Relaxed structures: I41md NbAs(103) on P6/mmm YCu5(10-10)

3 cells of NbAs(103) on 4 of YCu5(10-10), with [33-1] along [1-216]; the film is strained by +2.5% and −3.6% in the plane and +1.1% along its normal. The learned potential PET-MAD placed the film on the substrate, for up to three pairs of terminations. DFT then relaxed up to 6 Å on each side of the interface, with the rest of the substrate held and the rest of the film rigid, and the same atoms of each slab alone.

The interface (30 As, 60 Cu, 30 Nb and 12 Y atoms), relaxed in r2SCAN+rVV10:
132
Lattice="8.0203 4.9949 0 -8.0203 4.9949 0 0 0 38.4" pbc="T T F"
Cu -4.015 4.995 6.912
Cu -0.005 4.995 6.912
Cu 4.005 4.995 6.912
Cu 8.015 4.995 6.912
Cu -6.02 3.792 7.602
Cu -2.009 3.792 7.602
Cu 2.001 3.792 7.602
Cu 6.011 3.792 7.602
Cu -6.019 6.199 7.602
Cu -2.009 6.199 7.602
Cu 2.001 6.199 7.602
Cu 6.011 6.199 7.602
Cu -0.004 2.498 8.087
Cu 4.006 2.498 8.087
Cu -0.004 7.493 8.087
Cu 4.006 7.493 8.087
Y -4.017 4.997 9.632
Y -0.007 4.997 9.632
Y 4.003 4.997 9.632
Y 8.013 4.997 9.632
Cu -2.007 2.499 9.663
Cu 2.003 2.499 9.663
Cu -2.007 7.494 9.663
Cu 2.003 7.494 9.663
Cu -4.01 2.498 11.101
Cu 0 2.498 11.101
Cu 4.01 2.498 11.101
Cu 0 7.493 11.101
Cu -2.005 1.249 11.794
Cu 2.005 1.249 11.794
Cu -6.015 3.746 11.794
Cu -2.005 3.746 11.794
Cu 2.005 3.746 11.794
Cu 6.015 3.746 11.794
Cu -2.005 6.244 11.794
Cu 2.005 6.244 11.794
Cu 0 0 12.515
Cu -4.01 4.995 12.515
Cu 0 4.995 12.515
Cu 4.01 4.995 12.515
Y -0.01 2.494 13.903
Cu -6.025 4.999 13.935
Cu 1.996 4.982 13.937
Y -0.025 7.489 13.912
Y 3.985 7.49 13.889
Y 3.99 2.494 13.974
Cu -2.029 5.007 13.955
Cu 5.991 4.975 13.955
Cu -0.035 4.973 15.344
Cu 7.984 5.004 15.343
Cu -4.041 4.951 15.385
Cu 3.978 5.026 15.388
Cu -2.03 3.733 16.089
Cu 2.031 3.734 16.101
Cu -5.99 6.238 16.098
Cu 1.927 6.222 16.061
Cu 5.989 6.239 16.088
Cu 1.927 8.745 16.058
Cu 5.929 3.755 16.182
Cu -2.09 6.215 16.186
Cu 0.031 2.487 16.706
Cu -0.158 7.484 16.728
Cu 3.95 7.481 16.682
Cu -4.017 7.482 16.924
Y -0.09 4.92 18.14
Y 7.921 5.046 18.14
Cu 1.722 7.486 18.085
Cu -1.882 2.485 18.182
Cu 1.969 2.472 18.302
Y -3.964 4.8 18.256
Y 4.054 5.166 18.264
Cu -2.063 7.469 18.584
As 2.169 4.14 20.089
As -5.856 5.781 20.091
As 2.581 7.453 20.133
As -2.285 2.457 20.463
As 5.869 4.159 20.459
As -2.148 5.76 20.458
Nb 0.34 2.465 20.745
Nb 0.521 5.927 20.898
Nb 0.516 8.979 20.888
Nb 3.909 2.461 21.229
Nb -4.1 4.19 21.418
Nb 3.921 5.726 21.423
As -0.045 0.794 22.661
As -0.047 4.124 22.666
As -0.081 7.457 22.813
Nb -1.961 2.458 23.201
Nb 6.042 4.129 23.209
Nb -1.978 5.785 23.209
As 3.414 4.056 23.281
As -4.605 5.857 23.279
As 3.433 7.456 23.305
Nb -6.496 4.141 23.944
Nb 1.524 5.775 23.944
Nb 1.483 2.459 23.953
As -2.369 4.123 25.241
As 5.651 5.788 25.241
As -2.369 7.453 25.241
As 1.078 0.796 25.889
As 1.078 4.126 25.889
Nb 3.724 4.124 25.88
Nb -4.296 5.789 25.88
As 1.078 7.456 25.889
Nb 3.724 7.454 25.88
Nb -0.838 2.459 26.544
Nb -0.838 5.789 26.544
Nb -0.838 9.119 26.544
As 3.325 2.456 27.871
As -4.695 4.121 27.871
As 3.325 5.786 27.871
As -1.324 4.122 28.458
Nb 1.376 4.122 28.514
Nb -6.644 5.787 28.514
As 6.697 5.787 28.458
As -1.324 7.452 28.458
Nb 1.376 7.452 28.514
Nb -3.257 2.458 29.341
Nb 4.763 4.123 29.341
Nb -3.257 5.788 29.341
As 0.846 2.456 30.507
As 0.846 5.786 30.507
As 0.846 9.116 30.507
Nb -1.017 0.79 30.918
Nb -1.017 4.12 30.918
Nb -1.017 7.45 30.918
Nb 2.628 4.122 31.211
Nb -5.392 5.787 31.211
Nb 2.628 7.451 31.211
As -3.443 4.123 31.532
As 4.577 5.788 31.532
As -3.443 7.453 31.532

The strained slab of I41md NbAs(103) alone (30 As and 30 Nb atoms), relaxed in r2SCAN+rVV10:
60
Lattice="8.0203 4.9949 0 -8.0203 4.9949 0 0 0 25.6" pbc="T T F"
As 2.064 4.104 7.043
As -5.956 5.769 7.043
As 2.064 7.434 7.043
As -2.325 2.439 7.579
As 5.695 4.104 7.579
As -2.325 5.769 7.579
Nb 0.292 2.439 7.861
Nb 0.292 5.769 7.861
Nb 0.292 9.099 7.861
Nb 3.744 2.439 8.269
Nb -4.276 4.104 8.269
Nb 3.744 5.769 8.269
As -0.186 0.774 9.743
As -0.186 4.104 9.743
As -0.186 7.434 9.743
Nb -2.115 2.438 10.237
As 3.289 4.104 10.244
Nb 5.905 4.104 10.237
As -4.731 5.769 10.244
Nb -2.115 5.769 10.237
As 3.289 7.434 10.244
Nb 1.374 2.439 10.945
Nb 1.374 5.769 10.945
Nb 1.374 9.099 10.945
As -2.513 4.103 12.241
As 5.508 5.768 12.241
As -2.513 7.433 12.241
As 0.935 0.775 12.889
As 0.935 4.105 12.889
Nb 3.581 4.104 12.88
Nb -4.439 5.768 12.88
As 0.935 7.435 12.889
Nb 3.581 7.433 12.88
Nb -0.981 2.439 13.544
Nb -0.981 5.769 13.544
Nb -0.981 9.098 13.544
As 3.182 2.436 14.871
As -4.838 4.101 14.871
As 3.182 5.766 14.871
Nb 1.233 0.772 15.513
As -1.467 4.101 15.458
Nb 1.233 4.101 15.513
As 6.554 5.766 15.458
As -1.467 7.431 15.458
Nb 1.233 7.431 15.513
Nb -3.4 2.437 16.341
Nb 4.62 4.102 16.341
Nb -3.4 5.767 16.341
As 0.703 2.435 17.507
As 0.703 5.765 17.507
As 0.703 9.095 17.507
Nb -1.16 0.77 17.918
Nb -1.16 4.1 17.918
Nb -1.16 7.43 17.918
Nb 2.485 4.101 18.211
Nb -5.535 5.766 18.211
Nb 2.485 7.431 18.211
As -3.586 4.103 18.532
As 4.434 5.768 18.532
As -3.586 7.433 18.532

The interface (30 As, 60 Cu, 30 Nb and 12 Y atoms), relaxed in r2SCAN+rVV10:
132
Lattice="8.0203 4.9949 0 -8.0203 4.9949 0 0 0 38.4" pbc="T T F"
Y -0.002 2.497 7.217
Y 4.008 2.497 7.217
Cu -6.019 4.994 7.202
Cu -2.009 4.994 7.202
Cu 2.001 4.994 7.202
Cu 6.011 4.994 7.202
Y -0.002 7.491 7.217
Y 4.008 7.491 7.217
Cu -4.014 4.995 8.59
Cu -0.004 4.995 8.59
Cu 4.006 4.995 8.59
Cu 8.016 4.995 8.59
Cu -2.008 1.255 9.29
Cu 2.002 1.255 9.29
Cu -2.007 3.736 9.29
Cu 2.003 3.736 9.29
Cu -2.008 6.25 9.29
Cu 2.002 6.25 9.29
Cu -2.007 8.731 9.29
Cu 2.003 8.731 9.29
Cu -4.012 2.498 10.015
Cu -0.002 2.498 10.015
Cu 4.008 2.498 10.015
Cu -0.002 7.493 10.015
Y 0.001 0.003 11.444
Cu -2.006 2.496 11.444
Cu 2.004 2.496 11.444
Y -4.01 4.998 11.444
Y 0.001 4.998 11.444
Y 4.011 4.998 11.444
Cu -2.006 7.491 11.444
Cu 2.004 7.491 11.444
Cu -4.01 2.497 12.86
Cu 0 2.497 12.86
Cu 4.01 2.497 12.86
Cu 0 7.492 12.86
Cu -2.005 1.249 13.581
Cu 2.005 1.249 13.581
Cu -6.015 3.746 13.581
Cu -2.005 3.746 13.581
Cu 2.005 3.746 13.581
Cu 6.015 3.746 13.581
Cu -2.005 6.244 13.581
Cu 2.005 6.244 13.581
Cu -8.004 4.995 14.268
Cu -4.059 4.995 14.261
Cu -0.007 4.995 14.309
Cu 4.041 4.994 14.291
Y 0.051 2.443 15.66
Cu -2.119 4.995 15.652
Cu 2.079 4.995 15.69
Y 0.051 7.547 15.661
Y -4.011 2.519 15.788
Cu 6.058 4.995 15.756
Y -4.011 7.471 15.79
Cu -6.017 4.995 15.861
Cu -0.062 4.994 16.977
Cu -7.989 4.996 17.283
Cu 4.128 4.995 17.34
Cu -4.277 4.99 17.553
Cu -2.249 3.765 17.706
Cu 2.037 3.763 17.747
Cu -2.253 6.221 17.708
Cu 2.036 6.225 17.749
Cu -1.899 1.338 17.868
Cu -1.899 8.65 17.867
Cu 1.818 1.357 18.212
Cu 1.813 8.632 18.215
Cu -0.083 3.026 18.363
Cu -0.086 6.96 18.364
Cu 4.023 2.874 18.719
Cu 4.022 7.119 18.716
As -0.459 4.994 19.698
As -0.498 1.512 19.964
As -0.497 8.478 19.961
As 2.971 4.995 20.138
Nb -2.293 3.312 20.411
As -4.959 3.387 20.405
Nb 5.521 4.994 20.383
As -4.959 6.601 20.404
Nb -2.292 6.677 20.411
Nb 1.144 3.304 21
Nb 1.144 6.685 21
Nb -6.817 4.994 21.108
As -2.747 4.994 22.349
As 5.24 3.342 22.365
As 5.24 6.647 22.365
Nb 3.316 4.994 22.919
As 0.711 1.682 23.012
Nb -4.668 3.33 22.989
As 0.701 4.995 22.953
Nb -4.668 6.658 22.989
As 0.711 8.307 23.012
Nb -1.217 3.329 23.627
Nb 6.806 4.995 23.637
Nb -1.217 6.66 23.627
As 2.926 3.328 24.949
As -5.094 4.993 24.949
As 2.926 6.658 24.949
As -1.647 1.666 25.597
Nb 1 1.664 25.588
As -1.647 4.996 25.597
Nb 1 4.994 25.588
As -1.647 8.325 25.597
Nb 1 8.324 25.588
Nb -3.563 3.329 26.252
Nb 4.457 4.994 26.252
Nb -3.563 6.659 26.252
As 0.601 3.326 27.579
As -7.42 4.991 27.579
As 0.601 6.656 27.579
Nb -1.349 1.662 28.222
As 3.972 3.327 28.167
As -4.048 4.992 28.167
Nb -1.349 4.992 28.222
As 3.972 6.657 28.167
Nb -1.349 8.322 28.222
Nb 2.039 1.663 29.049
Nb 2.039 4.993 29.049
Nb 2.039 8.322 29.049
As -1.879 3.326 30.215
As 6.142 4.991 30.215
As -1.879 6.656 30.215
Nb 4.279 3.325 30.627
Nb -3.742 4.99 30.627
Nb 4.279 6.655 30.627
Nb -0.096 1.661 30.919
Nb -0.097 4.991 30.919
Nb -0.097 8.321 30.919
As 1.853 3.328 31.24
As -6.168 4.993 31.24
As 1.853 6.658 31.24
